Relaxed structures: Fm-3m Al(111) on P42/mnm MgTa2O6(101)

14 cells of Al(111) on 2 of MgTa2O6(101), with [1-21] along [010]; the film is strained by +4.8% and −3.4% in the plane and −0.1% along its normal. The learned potential PET-MAD placed the film on the substrate, for up to three pairs of terminations. DFT then relaxed up to 6 Å on each side of the interface, with the rest of the substrate held and the rest of the film rigid, and the same atoms of each slab alone.

The interface (Al84Mg20O120Ta40), relaxed in r2SCAN+rVV10:
264
Lattice="4.7057 0 0 0 20.6238 0 0 0 48" pbc="T T F"
O 4.175 10.279 6.575
O 4.175 20.591 6.575
O 1.292 3.389 6.757
O 1.292 13.701 6.757
Mg 0.153 1.803 6.985
Mg 0.153 12.115 6.985
O 3.883 7.61 7.92
O 3.883 17.922 7.92
O 3.348 2.398 8.143
Ta 4.54 9.388 8.121
O 3.348 12.71 8.143
Ta 4.54 19.7 8.121
Ta 2.143 4.157 8.197
O 1.369 5.855 8.199
Ta 2.143 14.469 8.197
O 1.369 16.167 8.199
O 1.134 0.635 8.321
O 1.134 10.947 8.321
O 3.772 4.888 9.121
O 3.772 15.2 9.121
Ta 0.018 6.63 9.394
O 3.344 10.017 9.408
Ta 0.018 16.942 9.394
O 3.344 20.329 9.408
Ta 2.395 1.444 9.535
O 1.002 8.355 9.481
Ta 2.395 11.756 9.535
O 1.002 18.666 9.481
O 1.368 3.18 9.621
O 1.368 13.492 9.621
O 3.754 2.049 10.824
O 3.339 7.137 10.76
O 3.754 12.361 10.824
O 3.339 17.449 10.76
Mg 4.661 3.934 10.898
Mg 2.318 8.99 10.896
Mg 4.661 14.246 10.898
Mg 2.318 19.302 10.896
O 1.413 0.574 11.026
O 0.975 5.746 10.952
O 1.413 10.886 11.026
O 0.975 16.058 10.952
O 3.242 4.536 12.179
O 3.807 9.691 12.186
O 3.242 14.848 12.179
O 3.807 20.003 12.186
Ta 0 1.157 12.275
Ta 2.353 6.313 12.275
Ta 0 11.469 12.275
Ta 2.353 16.625 12.275
O 0.95 2.876 12.461
O 1.403 8.032 12.461
O 0.95 13.188 12.461
O 1.403 18.344 12.461
O 3.303 1.855 13.493
O 3.756 7.011 13.493
O 3.303 12.167 13.493
O 3.756 17.323 13.493
Ta 2.353 3.574 13.679
Ta 0 8.73 13.679
Ta 2.353 13.886 13.679
Ta 0 19.042 13.679
O 0.897 0.197 13.775
O 1.456 5.353 13.775
O 0.897 10.508 13.775
O 1.456 15.665 13.775
O 3.756 4.156 14.957
O 3.303 9.312 14.957
O 3.756 14.468 14.957
O 3.303 19.624 14.957
Mg 2.353 0.861 15.071
Mg 0 6.017 15.071
Mg 2.353 11.173 15.071
Mg 0 16.329 15.071
O 1.403 2.722 15.184
O 0.95 7.878 15.184
O 1.403 13.034 15.184
O 0.95 18.19 15.184
O 3.809 1.526 16.366
O 3.25 6.681 16.366
O 3.809 11.837 16.366
O 3.25 16.993 16.366
Ta 0 3.304 16.462
Ta 2.353 8.46 16.462
Ta 0 13.616 16.462
Ta 2.353 18.772 16.462
O 0.95 5.023 16.648
O 1.403 10.179 16.648
O 0.95 15.335 16.648
O 1.403 20.491 16.648
O 3.303 4.002 17.68
O 3.756 9.158 17.68
O 3.303 14.314 17.68
O 3.756 19.47 17.68
Ta 0 0.566 17.867
Ta 2.353 5.721 17.867
Ta 0 10.877 17.867
Ta 2.353 16.033 17.867
O 0.897 2.344 17.962
O 1.456 7.5 17.962
O 0.897 12.656 17.962
O 1.456 17.812 17.962
O 3.303 1.148 19.145
O 3.756 6.303 19.145
O 3.303 11.459 19.145
O 3.756 16.615 19.145
Mg 2.353 3.008 19.258
Mg 0 8.165 19.258
Mg 2.353 13.32 19.258
Mg 0 18.476 19.258
O 1.403 4.87 19.371
O 0.95 10.025 19.371
O 1.403 15.181 19.371
O 0.95 20.337 19.371
Ta 2.353 0.296 20.649
O 3.809 3.673 20.554
Ta 0 5.452 20.649
O 3.25 8.829 20.554
Ta 2.353 10.607 20.649
O 3.809 13.985 20.554
Ta 0 15.763 20.649
O 3.25 19.141 20.554
O 1.403 2.015 20.835
O 0.95 7.171 20.835
O 1.403 12.327 20.835
O 0.95 17.483 20.835
O 3.756 0.994 21.868
O 3.303 6.15 21.868
O 3.756 11.306 21.868
O 3.303 16.462 21.868
Ta 2.362 7.862 22.048
Ta 2.358 18.184 22.029
Ta 0.009 2.721 22.104
O 1.455 9.644 22.133
Ta 4.7 13.021 22.063
O 1.454 19.951 22.149
O 0.892 4.493 22.173
O 0.887 14.813 22.151
O 3.726 8.439 23.335
O 3.315 13.628 23.309
O 3.743 18.756 23.345
Mg 4.679 0.032 23.431
O 3.324 3.267 23.414
Mg 4.686 10.278 23.381
Mg 2.335 15.432 23.401
Mg 2.335 5.118 23.505
O 1.37 6.987 23.532
O 1.399 17.309 23.53
O 0.993 1.891 23.602
O 0.982 12.197 23.553
O 3.344 10.982 24.723
O 3.754 16.126 24.745
O 3.751 5.794 24.842
Ta 4.66 7.436 24.815
Ta 0.027 17.878 24.808
O 3.36 0.669 24.866
O 0.945 9.306 24.905
Ta 2.389 12.719 24.864
O 1.003 19.628 24.922
Ta 2.383 2.448 24.983
O 1.495 14.479 25.125
O 1.399 4.139 25.207
Ta 2.222 9.977 26.022
O 3.83 13.438 25.983
O 3.434 8.419 26.075
Ta 4.63 15.11 26.1
O 3.478 18.666 26.105
O 3.711 3.257 26.193
O 0.978 16.915 26.226
Ta 2.224 20.257 26.168
O 0.987 6.69 26.266
O 1.562 11.782 26.312
O 1.55 1.395 26.433
Ta 0.018 4.798 26.502
Mg 2.49 17.412 27.425
Mg 2.383 7.381 27.457
O 3.627 15.63 27.633
O 3.547 5.784 27.662
O 1.599 19.378 27.725
O 1.67 9.449 27.753
Al 1.291 4.235 29.204
Al 1.407 10.145 29.437
Al 3.699 14.916 29.359
Al 3.659 5.747 29.509
Al 1.369 19.285 29.539
Al 1.377 13.342 29.643
Al 3.67 2.907 29.744
Al 3.765 11.761 29.72
Al 1.357 1.491 29.805
Al 3.751 0.085 29.875
Al 1.361 16.331 29.947
Al 1.317 7.145 30.041
Al 3.787 8.722 29.975
Al 3.76 17.847 29.997
Al 4.513 4.44 31.946
Al 2.111 11.792 32.006
Al 4.471 13.263 32.007
Al 2.098 0.016 32.096
Al 4.454 1.516 32.117
Al 2.107 2.968 32.072
Al 2.162 5.821 32.136
Al 2.086 8.88 32.087
Al 4.482 10.355 32.107
Al 2.127 14.701 32.056
Al 4.431 16.175 32.1
Al 2.088 17.737 32.147
Al 4.446 7.326 32.19
Al 4.481 19.209 32.167
Al 0.451 0.009 34.394
Al 2.804 1.482 34.394
Al 0.451 2.955 34.394
Al 2.804 4.428 34.394
Al 0.451 5.901 34.394
Al 2.804 7.374 34.394
Al 0.451 8.847 34.394
Al 2.804 10.32 34.394
Al 0.451 11.793 34.394
Al 2.804 13.267 34.394
Al 0.451 14.74 34.394
Al 2.804 16.213 34.394
Al 0.451 17.686 34.394
Al 2.804 19.159 34.394
Al 3.588 0.009 36.688
Al 1.236 1.482 36.688
Al 3.588 2.955 36.688
Al 1.236 4.428 36.688
Al 3.588 5.901 36.688
Al 1.236 7.374 36.688
Al 3.588 8.847 36.688
Al 1.236 10.32 36.688
Al 3.588 11.793 36.688
Al 1.236 13.267 36.688
Al 3.588 14.74 36.688
Al 1.236 16.213 36.688
Al 3.588 17.686 36.688
Al 1.236 19.159 36.688
Al 1.967 0.004 38.972
Al 4.32 1.477 38.972
Al 1.967 2.95 38.972
Al 4.32 4.424 38.972
Al 1.967 5.897 38.972
Al 4.32 7.37 38.972
Al 1.967 8.843 38.972
Al 4.32 10.316 38.972
Al 1.967 11.789 38.972
Al 4.32 13.262 38.972
Al 1.967 14.735 38.972
Al 4.32 16.209 38.972
Al 1.967 17.682 38.972
Al 4.32 19.155 38.972
Al 0.372 0 41.282
Al 2.725 1.473 41.282
Al 0.372 2.946 41.282
Al 2.725 4.419 41.282
Al 0.372 5.893 41.282
Al 2.725 7.366 41.282
Al 0.372 8.839 41.282
Al 2.725 10.312 41.282
Al 0.372 11.785 41.282
Al 2.725 13.258 41.282
Al 0.372 14.731 41.282
Al 2.725 16.204 41.282
Al 0.372 17.677 41.282
Al 2.725 19.151 41.282

The strained slab of Fm-3m Al(111) alone (Al84), relaxed in r2SCAN+rVV10:
84
Lattice="4.7057 0 0 0 20.6238 0 0 0 25.6" pbc="T T F"
Al 1.481 1.425 7.046
Al 3.833 2.899 7.046
Al 1.481 4.372 7.046
Al 3.834 5.845 7.046
Al 1.481 7.318 7.046
Al 3.833 8.791 7.046
Al 1.481 10.264 7.047
Al 3.833 11.737 7.046
Al 1.481 13.211 7.046
Al 3.834 14.684 7.046
Al 1.481 16.157 7.046
Al 3.833 17.63 7.046
Al 1.481 19.103 7.046
Al 3.833 20.576 7.046
Al 4.552 1.427 9.358
Al 2.199 2.9 9.358
Al 4.552 4.373 9.358
Al 2.199 5.847 9.358
Al 4.552 7.32 9.358
Al 2.199 8.793 9.358
Al 4.552 10.266 9.358
Al 2.199 11.739 9.358
Al 4.552 13.212 9.358
Al 2.199 14.685 9.358
Al 4.552 16.159 9.358
Al 2.199 17.632 9.358
Al 4.552 19.105 9.358
Al 2.199 20.578 9.358
Al 2.916 1.43 11.654
Al 0.563 2.903 11.654
Al 2.916 4.376 11.654
Al 0.563 5.849 11.654
Al 2.916 7.323 11.654
Al 0.563 8.796 11.654
Al 2.916 10.269 11.654
Al 0.563 11.742 11.654
Al 2.916 13.215 11.654
Al 0.563 14.688 11.654
Al 2.916 16.161 11.654
Al 0.563 17.634 11.654
Al 2.916 19.108 11.654
Al 0.563 20.581 11.654
Al 1.348 1.43 13.948
Al 3.701 2.903 13.948
Al 1.348 4.376 13.948
Al 3.701 5.849 13.948
Al 1.348 7.323 13.948
Al 3.701 8.796 13.948
Al 1.348 10.269 13.948
Al 3.701 11.742 13.948
Al 1.348 13.215 13.948
Al 3.701 14.688 13.948
Al 1.348 16.161 13.948
Al 3.701 17.634 13.948
Al 1.348 19.108 13.948
Al 3.701 20.581 13.948
Al 4.432 1.426 16.232
Al 2.079 2.899 16.232
Al 4.432 4.372 16.232
Al 2.079 5.845 16.232
Al 4.432 7.318 16.232
Al 2.079 8.791 16.232
Al 4.432 10.265 16.232
Al 2.079 11.738 16.232
Al 4.432 13.211 16.232
Al 2.079 14.684 16.232
Al 4.432 16.157 16.232
Al 2.079 17.63 16.232
Al 4.432 19.103 16.232
Al 2.079 20.576 16.232
Al 2.837 1.422 18.542
Al 0.484 2.895 18.542
Al 2.837 4.368 18.542
Al 0.484 5.841 18.542
Al 2.837 7.314 18.542
Al 0.484 8.787 18.542
Al 2.837 10.26 18.542
Al 0.484 11.733 18.542
Al 2.837 13.207 18.542
Al 0.484 14.68 18.542
Al 2.837 16.153 18.542
Al 0.484 17.626 18.542
Al 2.837 19.099 18.542
Al 0.484 20.572 18.542
